Relaxed structures from a DFT study of Au on Cu's site at the 1/2⟨110⟩ edge dislocation in Cu (Fm-3m)

They can include metastable forms and reference structures, such as a clean host or a free molecule. Learned potentials proposed many of the starting structures, and made any amorphous part.

The defect in the perfect supercell (AuCu287), relaxed in PBEsol with the first 48 atoms held:
288
Lattice="20.1574 0 0 10.0787 18.5157 0 0 0 8.7284" pbc="T T T"
Cu 5.039 6.172 0
Cu 7.559 6.172 0
Cu 10.079 6.172 0
Cu 12.598 6.172 0
Cu 8.819 2.057 0.727
Cu 16.378 8.229 0.727
Cu 18.898 8.229 0.727
Cu 21.417 8.229 0.727
Cu 18.898 14.401 0.727
Cu 7.559 4.115 1.455
Cu 10.079 4.115 1.455
Cu 17.638 10.287 1.455
Cu 20.157 10.287 1.455
Cu 8.819 0 2.182
Cu 6.299 6.172 2.182
Cu 8.819 6.172 2.182
Cu 11.339 6.172 2.182
Cu 18.898 12.344 2.182
Cu 15.118 8.229 2.91
Cu 17.638 8.229 2.91
Cu 20.157 8.229 2.91
Cu 22.677 8.229 2.91
Cu 8.819 4.115 3.637
Cu 18.898 10.287 3.637
Cu 5.039 6.172 4.364
Cu 7.559 6.172 4.364
Cu 10.079 6.172 4.364
Cu 12.598 6.172 4.364
Cu 8.819 2.057 5.092
Cu 16.378 8.229 5.092
Cu 18.898 8.229 5.092
Cu 21.417 8.229 5.092
Cu 18.898 14.401 5.092
Cu 7.559 4.115 5.819
Cu 10.079 4.115 5.819
Cu 17.638 10.287 5.819
Cu 20.157 10.287 5.819
Cu 8.819 0 6.546
Cu 6.299 6.172 6.546
Cu 8.819 6.172 6.546
Cu 11.339 6.172 6.546
Cu 18.898 12.344 6.546
Cu 15.118 8.229 7.274
Cu 17.638 8.229 7.274
Cu 20.157 8.229 7.274
Cu 22.677 8.229 7.274
Cu 8.819 4.115 8.001
Cu 18.898 10.287 8.001
Cu 2.538 0.009 0.001
Cu 5.048 0.003 0.002
Cu 7.562 0.001 0.001
Cu 10.076 0.001 0
Cu 12.589 0.003 0.002
Cu 15.099 0.009 0
Cu 0.034 0.056 0.011
Cu 17.603 0.056 0.011
Cu 15.116 6.175 0
Cu 22.678 6.175 0
Cu 7.555 12.324 0.006
Cu 10.082 12.324 0.006
Cu 12.6 12.341 0.001
Cu 17.639 12.343 -0.001
Cu 20.157 12.343 -0.001
Cu 25.195 12.341 0
Cu 1.271 2.076 0.727
Cu 3.786 2.062 0.729
Cu 6.302 2.059 0.728
Cu 11.335 2.059 0.728
Cu 13.851 2.063 0.729
Cu 16.366 2.076 0.727
Cu 18.897 2.079 0.723
Cu 6.298 8.226 0.729
Cu 8.819 8.224 0.73
Cu 11.34 8.226 0.729
Cu 13.858 8.23 0.728
Cu 23.937 8.23 0.728
Cu 11.345 14.397 0.732
Cu 13.864 14.401 0.725
Cu 16.381 14.4 0.726
Cu 21.414 14.4 0.726
Cu 23.93 14.4 0.725
Cu 26.449 14.397 0.731
Cu 8.818 14.348 0.767
Cu 2.524 4.121 1.455
Cu 5.041 4.117 1.456
Cu 12.596 4.117 1.456
Cu 15.114 4.121 1.455
Cu 17.636 4.126 1.451
Cu 20.159 4.125 1.451
Cu 7.558 10.278 1.46
Cu 10.079 10.278 1.46
Cu 12.599 10.286 1.456
Cu 15.119 10.286 1.454
Cu 22.676 10.286 1.454
Cu 25.196 10.286 1.456
Cu 10.114 16.46 1.503
Cu 12.62 16.461 1.458
Cu 15.129 16.459 1.455
Cu 17.641 16.459 1.455
Cu 20.154 16.459 1.455
Cu 22.665 16.459 1.455
Cu 25.174 16.461 1.457
Cu 27.68 16.46 1.503
Cu 1.275 0.011 2.183
Cu 3.79 0.004 2.185
Cu 6.304 0.002 2.184
Cu 11.333 0.002 2.184
Cu 13.848 0.004 2.184
Cu 16.361 0.011 2.183
Cu 18.897 0.008 2.174
Cu 3.781 6.174 2.183
Cu 13.857 6.174 2.182
Cu 16.377 6.175 2.181
Cu 18.898 6.177 2.18
Cu 21.418 6.175 2.182
Cu 8.819 12.328 2.197
Cu 11.339 12.341 2.186
Cu 13.861 12.342 2.18
Cu 16.38 12.343 2.181
Cu 21.416 12.343 2.18
Cu 23.934 12.343 2.18
Cu 26.456 12.341 2.186
Cu 2.526 2.063 2.911
Cu 5.044 2.06 2.912
Cu 7.561 2.059 2.91
Cu 10.077 2.059 2.91
Cu 12.594 2.06 2.911
Cu 15.111 2.063 2.911
Cu 17.635 2.065 2.899
Cu 20.16 2.064 2.899
Cu 5.039 8.229 2.91
Cu 7.559 8.226 2.912
Cu 10.079 8.226 2.912
Cu 12.598 8.229 2.91
Cu 10.084 14.394 2.926
Cu 12.606 14.399 2.907
Cu 15.123 14.4 2.907
Cu 17.639 14.4 2.908
Cu 20.156 14.4 2.908
Cu 22.672 14.4 2.906
Cu 25.189 14.399 2.907
Cu 27.711 14.394 2.926
Cu 3.782 4.117 3.638
Cu 6.301 4.116 3.638
Cu 11.337 4.116 3.638
Cu 13.856 4.117 3.637
Cu 16.377 4.117 3.634
Cu 18.898 4.121 3.629
Cu 21.418 4.117 3.634
Cu 6.298 10.284 3.639
Cu 8.819 10.28 3.644
Cu 11.339 10.284 3.639
Cu 13.861 10.284 3.636
Cu 16.38 10.285 3.636
Cu 21.416 10.285 3.636
Cu 23.935 10.284 3.636
Cu 11.36 16.458 3.635
Cu 13.872 16.458 3.636
Cu 16.384 16.458 3.637
Cu 18.897 16.458 3.637
Cu 21.411 16.459 3.636
Cu 23.922 16.459 3.636
Cu 26.434 16.459 3.635
Cu 28.976 16.459 3.635
Cu 0.005 0.007 4.346
Cu 17.631 0.008 4.346
Cu 2.527 0.002 4.365
Cu 5.044 0.001 4.366
Cu 7.56 0.001 4.365
Cu 10.077 0.001 4.365
Cu 12.593 0.002 4.366
Cu 15.109 0.002 4.365
Cu 15.118 6.172 4.363
Cu 17.637 6.175 4.361
Cu 20.158 6.175 4.361
Cu 22.677 6.172 4.363
Cu 7.556 12.337 4.373
Cu 10.081 12.337 4.373
Cu 12.605 12.338 4.362
Cu 15.122 12.341 4.362
Cu 17.639 12.343 4.363
Cu 20.156 12.343 4.363
Cu 22.673 12.341 4.361
Cu 25.19 12.339 4.362
Cu 1.26 2.06 5.087
Cu 3.782 2.058 5.093
Cu 6.301 2.059 5.093
Cu 11.337 2.058 5.093
Cu 13.855 2.059 5.093
Cu 16.377 2.06 5.087
Cu 18.897 2.074 5.075
Cu 6.298 8.226 5.092
Cu 8.819 8.225 5.093
Cu 11.34 8.226 5.092
Cu 13.86 8.227 5.091
Cu 23.935 8.227 5.091
Cu 8.819 14.394 5.098
Cu 11.355 14.39 5.089
Cu 13.868 14.397 5.088
Cu 16.383 14.399 5.089
Cu 21.412 14.399 5.089
Cu 23.926 14.397 5.087
Cu 26.44 14.391 5.089
Cu 2.52 4.115 5.817
Cu 5.04 4.115 5.819
Cu 12.598 4.115 5.819
Cu 15.118 4.115 5.817
Cu 17.637 4.123 5.813
Cu 20.158 4.123 5.813
Cu 7.557 10.276 5.822
Cu 10.08 10.276 5.822
Cu 12.603 10.28 5.818
Cu 15.121 10.284 5.818
Cu 22.675 10.284 5.818
Cu 25.192 10.28 5.818
Cu 10.115 16.457 5.768
Cu 12.62 16.456 5.814
Cu 15.129 16.457 5.818
Cu 17.641 16.458 5.818
Cu 20.154 16.458 5.818
Cu 22.665 16.458 5.817
Cu 25.174 16.456 5.813
Cu 27.68 16.457 5.767
Cu 1.266 0.004 6.54
Cu 3.786 0.001 6.547
Cu 6.302 0.001 6.547
Cu 11.335 0.001 6.547
Cu 13.851 0.001 6.547
Cu 16.371 0.005 6.54
Cu 18.897 0.054 6.504
Cu 3.779 6.171 6.546
Cu 13.858 6.171 6.546
Cu 16.377 6.175 6.544
Cu 18.898 6.177 6.544
Cu 21.418 6.175 6.545
Cu 8.819 12.322 6.549
Cu 11.35 12.325 6.545
Cu 13.865 12.338 6.544
Cu 16.381 12.342 6.545
Cu 21.414 12.342 6.545
Cu 23.93 12.339 6.543
Cu 26.445 12.325 6.545
Cu 2.521 2.06 7.272
Cu 5.041 2.058 7.274
Cu 7.56 2.058 7.274
Cu 10.078 2.058 7.274
Cu 12.596 2.058 7.274
Cu 15.116 2.06 7.272
Cu 17.634 2.077 7.266
Cu 20.161 2.077 7.266
Cu 5.038 8.226 7.274
Cu 7.558 8.224 7.275
Cu 10.079 8.224 7.275
Cu 12.6 8.226 7.274
Cu 10.113 14.345 7.26
Cu 27.682 14.345 7.26
Cu 12.616 14.392 7.271
Cu 15.127 14.398 7.271
Cu 17.64 14.4 7.273
Cu 20.155 14.4 7.272
Cu 22.667 14.398 7.27
Cu 25.178 14.392 7.271
Cu 3.78 4.116 8.001
Cu 6.3 4.115 8.001
Cu 11.338 4.115 8.001
Cu 13.857 4.116 8.001
Cu 16.375 4.124 7.998
Cu 18.897 4.127 7.996
Cu 21.42 4.124 7.998
Cu 6.296 10.277 8.003
Cu 8.819 10.274 8.005
Cu 11.341 10.277 8.003
Cu 13.859 10.285 8.001
Cu 16.379 10.286 8.001
Cu 21.417 10.286 8.001
Cu 23.936 10.285 8.001
Cu 11.406 16.458 8
Cu 13.882 16.458 8
Cu 16.387 16.458 8.001
Cu 18.897 16.458 8.001
Cu 21.408 16.459 8
Cu 23.913 16.459 8
Cu 26.388 16.459 7.999
Au 28.976 16.458 7.999
Cu 17.637 6.177 8.726
Cu 20.158 6.177 8.726
Cu 15.12 12.343 8.727
Cu 22.675 12.343 8.727
